Relaxed structures: Cs2Rb2OAt2

Films of Cs2Rb2OAt2 with (100) faces were cut to different thicknesses. Each has the bulk's composition, and bare surfaces. Indices refer to the conventional cell of the ordered crystal (I4/mmm). The in-plane lattice was held at the bulk's, and all atoms relaxed.

Cs2Rb2OAt2 (I4/mmm), relaxed in PBEsol:
{"group": "I4/mmm", "cell": {"a": 5.673, "c": 18.908}, "sites": [["At", "4e", 0, 0, 0.3624], ["Cs", "4e", 0, 0, 0.1443], ["O", "2a", 0, 0, 0], ["Rb", "4c", 0, 0.5, 0]]}

Cs2Rb2OAt2 (I4/mmm), relaxed in r2SCAN+D4:
{"group": "I4/mmm", "cell": {"a": 5.723, "c": 19.105}, "sites": [["At", "4e", 0, 0, 0.3619], ["Cs", "4e", 0, 0, 0.1446], ["O", "2a", 0, 0, 0], ["Rb", "4c", 0, 0.5, 0]]}

The (100) surface of Cs2Rb2OAt2 (I4/mmm), 5.7 Å film, relaxed in HSE06:
14
Lattice="19.316 0 0 0 5.781 0 0 0 15.8374" pbc="T T F"
Rb 0 0 5.979
At 2.774 2.89 6.286
At 16.542 2.89 6.286
Cs 6.988 2.89 6.858
Cs 12.328 2.89 6.858
Rb 9.658 0 7.094
O 9.658 2.89 7.214
O 0 0 8.624
Rb 0 2.89 8.743
Cs 2.67 0 8.979
Cs 16.646 0 8.979
At 6.884 0 9.552
At 12.432 0 9.552
Rb 9.658 2.89 9.858

The (100) surface of Cs2Rb2OAt2 (I4/mmm), 5.7 Å film, relaxed in PBEsol:
14
Lattice="18.9064 0 0 0 5.6736 0 0 0 15.8374" pbc="T T F"
Rb 0 0 5.984
At 2.699 2.837 6.314
At 16.207 2.837 6.314
Cs 6.798 2.837 6.895
Cs 12.108 2.837 6.895
Rb 9.453 0 7.068
O 9.453 2.837 7.233
O 0 0 8.605
Rb 0 2.837 8.769
Cs 2.655 0 8.943
Cs 16.251 0 8.943
At 6.754 0 9.524
At 12.152 0 9.524
Rb 9.453 2.837 9.854

The (100) surface of Cs2Rb2OAt2 (I4/mmm), 5.7 Å film, relaxed in r2SCAN:
14
Lattice="19.2292 0 0 0 5.7444 0 0 0 15.8374" pbc="T T F"
Rb 0 0 5.994
At 2.749 2.872 6.291
At 16.48 2.872 6.291
Cs 6.927 2.872 6.833
Cs 12.303 2.872 6.833
Rb 9.615 0 7.049
O 9.615 2.872 7.189
O 0 0 8.648
Rb 0 2.872 8.789
Cs 2.688 0 9.005
Cs 16.541 0 9.005
At 6.865 0 9.547
At 12.364 0 9.547
Rb 9.615 2.872 9.844

The (100) surface of Cs2Rb2OAt2 (I4/mmm), 5.7 Å film, relaxed in r2SCAN+D4:
14
Lattice="19.0956 0 0 0 5.7228 0 0 0 15.8374" pbc="T T F"
Rb 0 0 6.011
At 2.731 2.861 6.302
At 16.364 2.861 6.302
Cs 6.862 2.861 6.813
Cs 12.234 2.861 6.813
Rb 9.548 0 7.023
O 9.548 2.861 7.172
O 0 0 8.666
Rb 0 2.861 8.814
Cs 2.686 0 9.025
Cs 16.41 0 9.025
At 6.816 0 9.535
At 12.279 0 9.535
Rb 9.548 2.861 9.827

The (100) surface of Cs2Rb2OAt2 (I4/mmm), 8.5 Å film, relaxed in HSE06:
21
Lattice="19.316 0 0 0 5.781 0 0 0 18.6749" pbc="T T F"
Cs 6.944 2.89 6.406
Cs 12.372 2.89 6.406
Rb 9.658 0 6.497
At 2.768 2.89 6.526
At 16.548 2.89 6.526
Rb 0 0 6.617
O 9.658 2.89 6.567
O 0 0 9.337
Cs 2.823 0 9.337
At 7.061 0 9.337
At 12.255 0 9.337
Cs 16.493 0 9.337
Rb 0 2.89 9.337
Rb 9.658 2.89 9.337
Rb 0 0 12.058
At 2.768 2.89 12.149
O 9.658 2.89 12.108
At 16.548 2.89 12.149
Rb 9.658 0 12.178
Cs 6.944 2.89 12.269
Cs 12.372 2.89 12.269

The (100) surface of Cs2Rb2OAt2 (I4/mmm), 8.5 Å film, relaxed in PBEsol:
21
Lattice="18.9064 0 0 0 5.6736 0 0 0 18.6749" pbc="T T F"
Rb 9.453 0 6.509
Cs 6.746 2.837 6.499
Cs 12.16 2.837 6.499
Rb 0 0 6.634
At 2.689 2.837 6.597
O 9.453 2.837 6.609
At 16.217 2.837 6.597
O 0 0 9.337
Cs 2.774 0 9.337
At 6.923 0 9.337
At 11.983 0 9.337
Cs 16.133 0 9.337
Rb 0 2.837 9.337
Rb 9.453 2.837 9.337
Rb 0 0 12.041
At 2.689 2.837 12.078
O 9.453 2.837 12.066
At 16.217 2.837 12.078
Rb 9.453 0 12.166
Cs 6.746 2.837 12.176
Cs 12.16 2.837 12.176

The (100) surface of Cs2Rb2OAt2 (I4/mmm), 8.5 Å film, relaxed in r2SCAN:
21
Lattice="19.2292 0 0 0 5.7444 0 0 0 18.6749" pbc="T T F"
Cs 6.877 2.872 6.427
Cs 12.352 2.872 6.427
Rb 9.615 0 6.479
At 2.734 2.872 6.534
At 16.495 2.872 6.534
Rb 0 0 6.609
O 9.615 2.872 6.577
O 0 0 9.337
Cs 2.821 0 9.337
At 7.028 0 9.337
At 12.201 0 9.337
Cs 16.408 0 9.337
Rb 0 2.872 9.337
Rb 9.615 2.872 9.337
Rb 0 0 12.066
At 2.734 2.872 12.141
O 9.615 2.872 12.098
At 16.495 2.872 12.141
Rb 9.615 0 12.196
Cs 6.877 2.872 12.248
Cs 12.352 2.872 12.248

The (100) surface of Cs2Rb2OAt2 (I4/mmm), 8.5 Å film, relaxed in r2SCAN+D4:
21
Lattice="19.0956 0 0 0 5.7228 0 0 0 18.6749" pbc="T T F"
Cs 6.815 2.861 6.423
Cs 12.281 2.861 6.423
Rb 9.548 0 6.485
At 2.712 2.861 6.54
At 16.383 2.861 6.54
Rb 0 0 6.608
O 9.548 2.861 6.579
O 0 0 9.337
Cs 2.81 0 9.337
At 6.971 0 9.337
At 12.125 0 9.337
Cs 16.285 0 9.337
Rb 0 2.861 9.337
Rb 9.548 2.861 9.337
Rb 0 0 12.067
At 2.712 2.861 12.135
O 9.548 2.861 12.096
At 16.383 2.861 12.135
Rb 9.548 0 12.19
Cs 6.815 2.861 12.252
Cs 12.281 2.861 12.252

The (100) surface of Cs2Rb2OAt2 (I4/mmm), 11.3 Å film, relaxed in HSE06:
28
Lattice="19.316 0 0 0 5.781 0 0 0 21.5123" pbc="T T F"
Rb 0 0 6.3
At 2.752 2.89 6.345
At 16.563 2.89 6.345
Cs 6.997 2.89 6.577
Cs 12.319 2.89 6.577
Rb 9.658 0 6.767
O 9.658 2.89 6.828
O 0 0 9.014
Rb 0 2.89 9.03
Cs 2.802 0 9.069
Cs 16.514 0 9.069
At 6.996 0 9.411
At 12.32 0 9.411
Rb 9.658 2.89 9.654
Rb 0 0 11.858
At 2.662 2.89 12.101
At 16.654 2.89 12.101
Cs 6.856 2.89 12.444
Cs 12.46 2.89 12.444
Rb 9.658 0 12.482
O 9.658 2.89 12.498
O 0 0 14.684
Rb 0 2.89 14.746
Cs 2.661 0 14.936
Cs 16.655 0 14.936
At 6.905 0 15.168
At 12.41 0 15.168
Rb 9.658 2.89 15.212

The (100) surface of Cs2Rb2OAt2 (I4/mmm), 11.3 Å film, relaxed in PBEsol:
28
Lattice="18.9064 0 0 0 5.6736 0 0 0 21.5123" pbc="T T F"
Rb 0 0 6.359
At 2.678 2.837 6.447
At 16.228 2.837 6.447
Cs 6.795 2.837 6.673
Cs 12.111 2.837 6.673
Rb 9.453 0 6.794
O 9.453 2.837 6.886
O 0 0 9.049
Cs 2.766 0 9.115
Cs 16.14 0 9.115
Rb 0 2.837 9.083
At 6.859 0 9.439
At 12.047 0 9.439
Rb 9.453 2.837 9.658
Rb 0 0 11.854
At 2.594 2.837 12.074
At 16.312 2.837 12.074
Rb 9.453 0 12.429
Cs 6.687 2.837 12.398
Cs 12.219 2.837 12.398
O 9.453 2.837 12.463
O 0 0 14.626
Rb 0 2.837 14.718
Cs 2.658 0 14.839
Cs 16.249 0 14.839
At 6.775 0 15.065
At 12.132 0 15.065
Rb 9.453 2.837 15.154

The (100) surface of Cs2Rb2OAt2 (I4/mmm), 11.3 Å film, relaxed in r2SCAN:
28
Lattice="19.2292 0 0 0 5.7444 0 0 0 21.5123" pbc="T T F"
Rb 0 0 6.315
At 2.726 2.872 6.363
At 16.503 2.872 6.363
Cs 6.925 2.872 6.593
Cs 12.305 2.872 6.593
Rb 9.615 0 6.745
O 9.615 2.872 6.835
O 0 0 9.033
Cs 2.806 0 9.097
Cs 16.423 0 9.097
Rb 0 2.872 9.06
At 6.969 0 9.428
At 12.26 0 9.428
Rb 9.615 2.872 9.642
Rb 0 0 11.87
At 2.646 2.872 12.084
At 16.583 2.872 12.084
Cs 6.808 2.872 12.416
Cs 12.421 2.872 12.416
Rb 9.615 0 12.453
O 9.615 2.872 12.479
O 0 0 14.677
Rb 0 2.872 14.767
Cs 2.69 0 14.919
Cs 16.539 0 14.919
At 6.888 0 15.15
At 12.341 0 15.15
Rb 9.615 2.872 15.198

The (100) surface of Cs2Rb2OAt2 (I4/mmm), 11.3 Å film, relaxed in r2SCAN+D4:
28
Lattice="19.0956 0 0 0 5.7228 0 0 0 21.5123" pbc="T T F"
Rb 0 0 6.325
At 2.708 2.861 6.377
At 16.387 2.861 6.377
Cs 6.86 2.861 6.593
Cs 12.236 2.861 6.593
Rb 9.548 0 6.747
O 9.548 2.861 6.836
O 0 0 9.043
Cs 2.797 0 9.109
Cs 16.298 0 9.109
Rb 0 2.861 9.072
At 6.914 0 9.433
At 12.182 0 9.433
Rb 9.548 2.861 9.637
Rb 0 0 11.875
At 2.634 2.861 12.08
At 16.461 2.861 12.08
Rb 9.548 0 12.441
Cs 6.751 2.861 12.403
Cs 12.345 2.861 12.403
O 9.548 2.861 12.469
O 0 0 14.676
Rb 0 2.861 14.765
Cs 2.688 0 14.919
Cs 16.408 0 14.919
At 6.839 0 15.135
At 12.256 0 15.135
Rb 9.548 2.861 15.187

The (100) surface of Cs2Rb2OAt2 (I4/mmm), 14.2 Å film, relaxed in HSE06:
35
Lattice="19.316 0 0 0 5.781 0 0 0 24.3497" pbc="T T F"
Cs 6.967 2.89 6.357
Cs 12.349 2.89 6.357
Rb 0 0 6.512
Rb 9.658 0 6.498
At 2.748 2.89 6.491
At 16.568 2.89 6.491
O 9.658 2.89 6.562
O 0 0 9.232
At 7.02 0 9.22
At 12.296 0 9.22
Cs 2.776 0 9.259
Cs 16.54 0 9.259
Rb 0 2.89 9.255
Rb 9.658 2.89 9.361
Rb 0 0 12.175
Rb 9.658 0 12.175
At 2.689 2.89 12.175
Cs 6.862 2.89 12.175
O 9.658 2.89 12.175
Cs 12.454 2.89 12.175
At 16.627 2.89 12.175
Rb 9.658 2.89 14.989
O 0 0 15.118
Cs 2.776 0 15.091
At 7.02 0 15.13
At 12.296 0 15.13
Cs 16.54 0 15.091
Rb 0 2.89 15.095
Rb 0 0 17.838
O 9.658 2.89 17.788
Rb 9.658 0 17.852
At 2.748 2.89 17.859
At 16.568 2.89 17.859
Cs 6.967 2.89 17.992
Cs 12.349 2.89 17.992

The (100) surface of Cs2Rb2OAt2 (I4/mmm), 14.2 Å film, relaxed in PBEsol:
35
Lattice="18.9064 0 0 0 5.6736 0 0 0 24.3497" pbc="T T F"
Rb 9.453 0 6.538
Cs 6.767 2.837 6.503
Cs 12.14 2.837 6.503
Rb 0 0 6.583
At 2.673 2.837 6.621
O 9.453 2.837 6.649
At 16.233 2.837 6.621
O 0 0 9.281
Cs 2.738 0 9.321
At 6.887 0 9.269
At 12.019 0 9.269
Cs 16.169 0 9.321
Rb 0 2.837 9.32
Rb 9.453 2.837 9.396
Rb 0 0 12.175
Rb 9.453 0 12.175
At 2.62 2.837 12.175
Cs 6.692 2.837 12.175
O 9.453 2.837 12.175
Cs 12.214 2.837 12.175
At 16.286 2.837 12.175
Cs 2.738 0 15.029
Cs 16.169 0 15.029
Rb 0 2.837 15.029
Rb 9.453 2.837 14.953
O 0 0 15.068
At 6.887 0 15.081
At 12.019 0 15.081
At 2.673 2.837 17.729
O 9.453 2.837 17.7
At 16.233 2.837 17.729
Rb 0 0 17.767
Rb 9.453 0 17.812
Cs 6.767 2.837 17.847
Cs 12.14 2.837 17.847

The (100) surface of Cs2Rb2OAt2 (I4/mmm), 14.2 Å film, relaxed in r2SCAN:
35
Lattice="19.2292 0 0 0 5.7444 0 0 0 24.3497" pbc="T T F"
Cs 6.898 2.872 6.388
Cs 12.331 2.872 6.388
Rb 0 0 6.527
Rb 9.615 0 6.482
At 2.72 2.872 6.516
At 16.509 2.872 6.516
O 9.615 2.872 6.581
At 6.992 0 9.238
At 12.238 0 9.238
O 0 0 9.255
Cs 2.783 0 9.284
Cs 16.446 0 9.284
Rb 0 2.872 9.279
Rb 9.615 2.872 9.365
Rb 0 0 12.175
Rb 9.615 0 12.175
At 2.67 2.872 12.175
Cs 6.813 2.872 12.175
O 9.615 2.872 12.175
Cs 12.416 2.872 12.175
At 16.56 2.872 12.175
Rb 9.615 2.872 14.984
O 0 0 15.095
Cs 2.783 0 15.066
At 6.992 0 15.112
At 12.238 0 15.112
Cs 16.446 0 15.066
Rb 0 2.872 15.071
Rb 0 0 17.822
At 2.72 2.872 17.834
O 9.615 2.872 17.769
At 16.509 2.872 17.834
Rb 9.615 0 17.868
Cs 6.898 2.872 17.962
Cs 12.331 2.872 17.962

The (100) surface of Cs2Rb2OAt2 (I4/mmm), 14.2 Å film, relaxed in r2SCAN+D4:
35
Lattice="19.0956 0 0 0 5.7228 0 0 0 24.3497" pbc="T T F"
Cs 6.834 2.861 6.396
Cs 12.261 2.861 6.396
Rb 0 0 6.534
Rb 9.548 0 6.497
At 2.703 2.861 6.533
At 16.393 2.861 6.533
O 9.548 2.861 6.592
At 6.935 0 9.25
At 12.161 0 9.25
O 0 0 9.261
Cs 2.775 0 9.295
Cs 16.321 0 9.295
Rb 0 2.861 9.288
Rb 9.548 2.861 9.371
Rb 0 0 12.175
Rb 9.548 0 12.175
At 2.653 2.861 12.175
Cs 6.754 2.861 12.175
O 9.548 2.861 12.175
Cs 12.342 2.861 12.175
At 16.443 2.861 12.175
Rb 9.548 2.861 14.979
O 0 0 15.089
Cs 2.775 0 15.055
At 6.935 0 15.1
At 12.161 0 15.1
Cs 16.321 0 15.055
Rb 0 2.861 15.062
Rb 0 0 17.815
At 2.703 2.861 17.817
O 9.548 2.861 17.758
At 16.393 2.861 17.817
Rb 9.548 0 17.853
Cs 6.834 2.861 17.954
Cs 12.261 2.861 17.954
